Relaxed structures from a DFT study of N on Si's site next to Sn on Si's site in Si (Fd-3m)

They can include metastable forms, forms that only their symmetry keeps from distorting, and reference structures, such as a clean host or a free molecule. Many lattices were held, and may come from another functional. Learned potentials proposed many of the starting structures, and made any amorphous part.

A supercell with the defect (1 N, 214 Si and 1 Sn atoms, charge -1), relaxed in r2SCAN:
216
Lattice="16.3327 0 0 0 0 16.3327 0 -16.3327 0" pbc="T T T"
Si 0.674 -15.652 0.68
Si 6.098 -15.658 0.665
Si 11.559 -15.646 0.697
Si 3.394 -12.944 0.67
Si 8.841 -12.931 0.686
Si 14.285 -12.92 0.698
Si 0.677 -10.219 0.671
Si 6.122 -10.21 0.679
Si 11.571 -10.202 0.686
Si 3.404 -7.491 0.672
Si 8.849 -7.483 0.678
Si 14.297 -7.458 0.664
Si 0.679 -4.759 0.675
Si 6.131 -4.765 0.672
Si 11.582 -4.754 0.669
Si 3.398 -2.04 0.675
Si 8.858 -2.036 0.669
Si 14.291 -2.036 0.679
Si 4.756 -14.295 2.042
Si 15.649 -14.292 2.048
Si 2.035 -11.578 2.033
Si 7.483 -11.569 2.044
Si 15.648 -8.861 2.024
Si 4.763 -8.849 2.04
Si 10.208 -8.844 2.044
Si 2.04 -6.132 2.028
Si 7.488 -6.124 2.039
Si 12.934 -6.117 2.04
Si 4.772 -3.401 2.028
Si 10.214 -3.396 2.033
Si 15.652 -3.399 2.041
Si 2.039 -0.68 2.041
Si 7.5 -0.676 2.028
Si 12.932 -0.677 2.048
Si 10.204 -14.288 2.061
Si 12.927 -11.564 2.061
Si 3.399 -15.656 3.409
Si 8.862 -15.659 3.43
Si 14.299 -15.661 3.42
Si 0.679 -12.93 3.406
Si 6.124 -12.937 3.403
Si 11.577 -12.939 3.426
Si 3.403 -10.221 3.394
Si 8.849 -10.21 3.405
Si 14.296 -10.223 3.428
Si 0.681 -7.513 3.377
Si 6.127 -7.489 3.4
Si 11.575 -7.486 3.402
Si 3.409 -4.77 3.386
Si 8.856 -4.764 3.396
Si 14.294 -4.762 3.407
Si 0.68 -2.042 3.407
Si 6.147 -2.043 3.381
Si 11.567 -2.041 3.405
Si 15.663 -6.154 4.733
Si 2.052 -3.413 4.748
Si 4.786 -0.693 4.741
Si 2.031 -14.289 4.767
Si 7.486 -14.295 4.771
Si 12.944 -14.305 4.796
Si 4.764 -11.576 4.763
Si 10.21 -11.571 4.771
Si 15.648 -11.609 4.807
Si 2.042 -8.862 4.753
Si 7.488 -8.849 4.765
Si 12.934 -8.847 4.77
Si 4.767 -6.128 4.76
Si 10.214 -6.125 4.762
Si 7.499 -3.402 4.755
Si 12.926 -3.394 4.764
Si 10.25 -0.677 4.808
Si 15.659 -0.689 4.788
Si 0.694 -15.655 6.144
Si 6.118 -15.656 6.128
Si 3.4 -12.934 6.127
Si 8.858 -12.944 6.133
Si 0.679 -10.213 6.129
Si 6.133 -10.221 6.124
Si 11.58 -10.218 6.133
Si 3.411 -7.507 6.117
Si 8.855 -7.491 6.123
Si 14.294 -7.482 6.126
Si 0.697 -4.808 6.081
Si 6.141 -4.77 6.118
Si 11.571 -4.763 6.126
Si 3.432 -2.055 6.095
Si 14.291 -2.062 6.138
Si 8.852 -2.04 6.129
Si 11.65 -15.673 6.211
Si 14.308 -13.006 6.208
Si 15.635 -3.496 7.394
Si 2.107 -0.672 7.42
Si 4.76 -14.289 7.496
Si 10.227 -14.3 7.5
Si 2.039 -11.573 7.489
Si 7.494 -11.577 7.492
Si 12.937 -11.584 7.5
Si 4.775 -8.862 7.486
Si 10.212 -8.853 7.491
Si 15.652 -8.846 7.488
Si 2.054 -6.143 7.473
Si 7.499 -6.132 7.487
Si 12.924 -6.126 7.493
Si 4.779 -3.413 7.475
Si 10.214 -3.4 7.488
Si 7.486 -0.68 7.489
Si 15.657 -14.406 7.621
Si 13.055 -0.689 7.625
Si 3.384 -15.655 8.833
Si 6.121 -12.93 8.848
Si 3.398 -10.213 8.849
Si 8.856 -10.219 8.85
Si 0.681 -7.483 8.846
Si 6.151 -7.513 8.846
Si 11.567 -7.485 8.847
Si 3.447 -4.809 8.83
Si 8.853 -4.759 8.848
Si 14.29 -4.753 8.827
Si 6.121 -2.042 8.847
Si 8.847 -15.652 8.853
Si 0.675 -12.933 8.852
Si 11.571 -12.933 8.862
Si 14.291 -10.208 8.853
Si 11.574 -2.036 8.851
Sn 0.534 -1.944 8.995
Si 14.402 -15.756 9.205
Si 1.907 -14.406 10.203
Si 7.479 -14.292 10.211
Si 4.721 -11.609 10.212
Si 10.21 -11.57 10.217
Si 15.641 -11.574 10.219
Si 7.503 -8.861 10.212
Si 2.039 -8.846 10.208
Si 12.932 -8.84 10.21
Si 4.794 -6.154 10.197
Si 10.252 -6.078 10.21
Si 15.661 -6.1 10.199
Si 2.134 -3.497 10.226
Si 7.486 -3.399 10.208
Si 13.058 -3.262 10.194
Si 4.739 -0.689 10.201
Si 10.214 -0.669 10.218
Si 12.916 -14.277 10.251
N 15.172 -0.178 10.688
Si 14.421 -1.687 11.439
Si 0.323 -15.757 11.457
Si 11.651 -4.676 11.547
Si 6.107 -15.661 11.561
Si 11.54 -15.622 11.6
Si 3.32 -13.006 11.552
Si 8.83 -12.92 11.575
Si 14.258 -12.901 11.602
Si 0.674 -10.208 11.569
Si 6.099 -10.223 11.564
Si 11.558 -10.19 11.575
Si 3.401 -7.482 11.566
Si 8.863 -7.458 11.563
Si 14.3 -7.468 11.56
Si 0.701 -4.753 11.57
Si 6.12 -4.762 11.566
Si 3.389 -2.062 11.57
Si 8.848 -2.036 11.569
Si 15.666 -3.262 12.802
Si 1.902 -0.689 12.805
Si 4.731 -14.305 12.916
Si 10.179 -14.271 12.949
Si 15.609 -14.277 12.944
Si 2.027 -11.584 12.923
Si 7.467 -11.564 12.933
Si 4.757 -8.847 12.926
Si 10.204 -8.825 12.932
Si 15.65 -8.84 12.928
Si 2.034 -6.126 12.936
Si 7.487 -6.117 12.926
Si 12.945 -6.09 12.915
Si 4.764 -3.394 12.935
Si 10.229 -3.387 12.921
Si 7.48 -0.677 12.928
Si 12.928 -0.64 12.932
Si 12.91 -11.537 12.95
Si 3.316 -15.673 14.21
Si 14.313 -4.676 14.209
Si 8.83 -15.646 14.301
Si 14.26 -15.622 14.32
Si 0.664 -12.933 14.289
Si 6.101 -12.939 14.283
Si 11.556 -12.917 14.304
Si 3.395 -10.218 14.28
Si 8.841 -10.202 14.289
Si 14.285 -10.19 14.302
Si 0.68 -7.485 14.293
Si 6.125 -7.486 14.285
Si 11.579 -7.46 14.281
Si 3.401 -4.763 14.289
Si 8.858 -4.754 14.279
Si 0.676 -2.036 14.286
Si 6.123 -2.041 14.293
Si 11.579 -2.021 14.281
Si 2.027 -14.3 15.633
Si 2.037 -8.853 15.648
Si 4.765 -6.125 15.646
Si 10.211 -6.116 15.649
Si 15.65 -6.078 15.608
Si 2.039 -3.4 15.646
Si 7.494 -3.396 15.646
Si 12.939 -3.387 15.631
Si 4.719 -0.677 15.61
Si 10.214 -0.667 15.646
Si 15.642 -0.669 15.646
Si 7.466 -14.288 15.656
Si 12.911 -14.271 15.681
Si 4.756 -11.571 15.65
Si 10.199 -11.559 15.661
Si 15.643 -11.57 15.65
Si 7.484 -8.844 15.652
Si 12.928 -8.825 15.656
